Relaxed structures from a DFT study of O on N's site in a stack of amorphous ZrO2 between TiN(001) electrodes with 5.2 more O per nm²

They can include metastable forms and reference structures, such as a clean host or a free molecule. Learned potentials proposed many of the starting structures, and made any amorphous part.

A periodic cell (N64O117Ti65Zr52), relaxed in r2SCAN:
298
Lattice="10.79 0 0 0 10.79 0 -0.3467 -0.4592 28.3002" pbc="T T T"
Ti 5.045 5.863 0.027
Ti 2.5 7.499 0.034
Ti 6.703 8.278 0.028
N 10.399 0.421 0.1
N 7.936 2.077 0.114
N 1.296 2.936 0.136
N 2.937 5.46 0.114
N 7.111 6.234 0.145
N 0.457 7.155 0.097
N 8.778 8.724 0.133
N 6.261 10.382 0.106
N 3.771 1.271 0.216
N 5.459 3.75 0.153
N 9.616 4.559 0.153
N 4.595 7.891 0.24
Ti 4.216 9.933 0.163
N 2.135 9.532 0.269
N 10.012 2.499 2.148
N 8.356 0.017 2.161
Ti 10.439 0.404 2.171
N 1.696 0.844 2.198
Ti 3.741 1.267 2.236
N 5.86 1.678 2.163
Ti 7.967 2.112 2.193
Ti 1.259 2.895 2.205
N 3.359 3.35 2.155
Ti 5.479 3.745 2.223
N 7.528 4.161 2.174
Ti 9.584 4.592 2.185
N 0.873 5.011 2.156
Ti 2.934 5.426 2.227
N 5.028 5.823 2.183
Ti 7.124 6.212 2.233
N 9.184 6.659 2.164
Ti 0.446 7.115 2.2
N 2.522 7.496 2.187
N 6.697 8.317 2.183
Ti 8.806 8.736 2.184
N 0.05 9.158 2.238
Ti 2.069 9.581 2.183
N 4.186 9.978 2.233
Ti 6.286 10.416 2.235
Ti 4.599 7.895 2.261
Ti 8.327 0.013 4.315
N 10.428 0.43 4.305
N 3.773 1.261 4.344
Ti 5.85 1.673 4.304
N 7.931 2.093 4.303
Ti 10.016 2.494 4.307
N 1.288 2.938 4.321
Ti 3.358 3.368 4.325
N 5.443 3.76 4.319
Ti 7.527 4.166 4.333
N 9.593 4.581 4.31
Ti 0.875 4.985 4.328
N 2.947 5.405 4.328
Ti 5.016 5.842 4.314
N 7.111 6.242 4.332
Ti 9.195 6.67 4.302
N 0.46 7.083 4.33
Ti 2.524 7.41 4.333
Ti 6.723 8.32 4.297
N 8.753 8.732 4.314
Ti 4.288 9.984 4.298
N 6.285 10.394 4.33
Ti 1.695 0.933 4.376
N 4.608 7.909 4.355
Ti -0.045 9.147 4.374
O 2.12 9.567 4.377
N 8.339 0.024 6.441
Ti 10.432 0.44 6.429
Ti 7.948 2.108 6.399
N 10.006 2.51 6.444
Ti 1.268 2.916 6.425
Ti 5.451 3.743 6.408
Ti 9.581 4.598 6.443
Ti 2.957 5.442 6.427
Ti 7.118 6.232 6.438
Ti 8.728 8.704 6.433
Ti 6.233 10.4 6.443
N 1.712 0.844 6.496
Ti 3.788 1.236 6.456
N 5.86 1.686 6.456
N 3.359 3.346 6.477
N 7.516 4.162 6.466
N 0.875 5.004 6.476
N 5.03 5.827 6.461
N 9.165 6.66 6.457
Ti 0.414 7.073 6.453
N 2.53 7.5 6.492
Ti 4.65 7.929 6.463
N 6.688 8.316 6.463
N 0.057 9.152 6.483
N 4.195 9.975 6.453
Ti 2.178 9.573 6.571
N 10.383 0.458 8.454
N 3.812 1.281 8.504
N 7.942 2.087 8.485
N 5.426 3.761 8.481
N 9.593 4.557 8.451
N 2.956 5.435 8.513
N 7.112 6.187 8.516
N 0.403 7.063 8.542
N 4.624 7.873 8.456
N 8.755 8.773 8.461
N 6.256 10.43 8.456
N 1.269 2.922 8.597
Ti -0.046 9.149 8.629
N 2.17 9.579 8.603
Ti 8.325 0.068 8.667
Ti 1.711 0.887 8.663
Ti 3.393 3.369 8.712
Ti 7.547 4.106 8.652
Ti 0.837 5.023 8.738
Ti 2.563 7.447 8.701
Ti 5.801 1.735 8.78
Ti 9.991 2.496 8.834
Ti 5.027 5.803 8.751
Ti 9.075 6.682 9.037
Ti 6.741 8.296 9.05
Ti 4.435 9.902 9.115
O 5.644 8.99 10.442
O 8.123 0.089 10.486
O 1.522 0.849 10.501
O 7.619 3.895 10.506
O 2.677 7.687 10.543
O 7.817 7.652 10.46
O 0.017 9.285 10.464
O 5.894 1.928 10.6
O 3.29 3.268 10.577
O 0.945 4.876 10.574
O 5.151 5.878 10.571
O 10.015 2.524 10.663
O 9.308 5.878 10.671
O 3.869 10.503 10.848
Zr 2.008 9.635 11.142
Zr 1.342 2.879 11.305
Zr 7.888 1.984 11.639
Zr 7.278 5.674 11.551
Zr 9.128 9.458 11.864
Zr 3.887 6.697 12.113
Zr 4.619 2.772 12.248
Zr 10.599 5.733 12.25
Zr 5.421 9.913 12.331
O 10.136 7.727 12.442
O 9.236 0.567 12.545
O 7.291 9.061 12.529
O 6.204 4.064 12.615
O 2.574 1.966 12.698
O 3.752 8.66 12.721
O 6.157 1.017 12.862
O 3.676 4.699 12.914
O 1.79 6.695 12.857
O 6.016 6.713 12.855
O 1.075 9.953 12.868
O 0.859 4.059 12.984
O 8.686 5.282 13.056
O 8.352 2.609 13.539
O 4.011 0.015 13.939
O 9.241 9.302 14.14
Zr 2.042 0.644 14.187
Zr 0.39 8.274 14.156
O 4.694 2.793 14.277
Zr 2.089 5.244 14.343
O 3.942 6.633 14.275
Zr 5.353 5.005 14.429
Zr 7.376 8.026 14.428
O 5.795 9.191 14.427
O 0.098 6.149 14.471
Zr 9.105 0.871 14.557
O 0.257 1.47 14.636
Zr 8.368 4.212 14.936
O 7.083 6.066 15.034
Zr 3.833 8.722 14.955
Zr 5.402 1.06 15.119
O 1.948 9.446 15.139
O 7.334 0.766 15.719
O 6.622 3.766 15.792
O 2.418 1.509 15.982
O 9.252 2.605 15.999
O 1.039 4.202 16.009
O 2.122 6.677 15.953
O -0.178 8.114 16.064
O 4.28 4.915 16.254
O 9.735 0.032 16.45
O 9.152 5.394 16.477
O 7.353 8.222 16.541
O 4.516 10.293 16.46
Zr 0.531 2.333 16.62
O 4.594 7.729 16.582
Zr 0.24 6.145 16.698
O 4.824 1.991 16.819
Zr 3.396 6.349 17.547
Zr 8.384 1.043 17.624
Zr 5.468 3.694 17.643
Zr 0.043 9.444 17.605
Zr 8.038 6.588 17.744
O 1.094 0.436 17.801
Zr 5.671 9.042 17.787
Zr 3.279 0.982 17.896
O 9.956 7.424 18.24
O 9.955 2.237 18.43
O 1.424 5.923 18.41
O 6.93 -0.143 18.465
O 1.885 2.649 18.492
O 7.211 2.655 18.452
O 1.787 8.741 18.498
O 6.579 5.412 18.558
O 4.016 4.805 18.734
O 4.444 10.284 19.016
O 9.632 10.352 19.034
O 4.423 7.618 19.052
O 7.135 7.965 19.114
O 4.438 2.243 19.191
O 9.221 5.276 19.192
Zr 0.408 1.212 19.707
O 2.354 0.409 19.942
Zr 2.91 3.669 20.011
Zr 8.172 3.734 19.97
Zr 0.05 6.521 19.97
Zr 3.027 9.056 20.027
Zr 5.931 0.909 20.165
Zr 5.889 6.687 20.431
Zr 8.202 9.367 20.503
O 8.001 0.701 20.757
O 10.001 8.214 20.757
O 6.442 2.747 20.978
O 1.644 7.651 21.016
O 6.209 9.754 20.991
O 1.29 2.575 21.1
O 1.732 5.099 21.09
O 9.515 2.879 21.227
O 7.223 5.106 21.234
O 4.546 5.323 21.36
O 0.207 0.24 21.597
O 10.021 5.583 21.645
O 7.282 7.583 21.615
O 4.364 7.833 21.603
O 3.687 2.945 21.693
O 4.666 0.654 21.822
Zr 2.64 1.107 21.994
O 2.728 9.784 21.992
Zr 2.873 6.35 22.341
Zr 0.491 8.943 22.334
Zr 5.569 3.79 22.433
Zr 0.293 4.039 22.406
Zr 9.042 1.139 22.497
O 8.899 9.744 22.454
Zr 5.009 9.565 22.663
Zr 8.259 6.212 22.76
O 7.727 2.393 23.494
O 9.989 7.639 23.557
O 1.921 7.755 23.581
O 10.399 2.503 23.681
O 6.696 5.111 23.736
O 2.123 1.812 23.84
O 1.471 5.139 23.789
O 9.53 4.946 24.049
O 3.977 5.695 23.988
O 6.614 9.936 23.974
O 1.043 10.09 24.029
O 4.877 2.874 24.066
O 7.524 7.403 24.304
O 3.951 -0.212 24.372
O 9.424 0.294 24.424
O 4.649 8.229 24.399
Zr 8.6 9.186 24.487
Zr 8.628 3.32 24.94
Zr 5.703 6.53 24.927
Zr 0.46 1.057 24.967
Zr 2.455 9.027 25.064
Zr 3.796 1.752 25.167
Zr -0.248 6.425 25.279
Zr 2.726 5.157 25.578
Zr 5.647 9.808 25.786
O 9.961 8.275 26.021
O 1.995 7.092 26.214
O 2.011 1.137 26.319
O 9.821 2.175 26.299
O 7.231 3.641 26.35
O 0.697 4.772 26.323
O 7.756 10.082 26.332
O 5.327 1.011 26.412
O 3.165 3.348 26.367
O 4.622 5.608 26.443
O 8.967 5.906 26.409
O 6.179 7.882 26.493
O 0.839 9.941 26.533
O 3.757 9.408 26.618
Ti -0.256 8.81 27.762
Ti 1.445 0.35 27.96
Ti 7.16 3.69 28.115
Ti 7.971 10.321 28.132
Ti 9.686 2.06 28.166
Ti 0.528 4.533 28.167
Ti 8.839 6.207 28.18
Ti 5.493 1.243 28.289
Ti 2.989 2.908 28.283
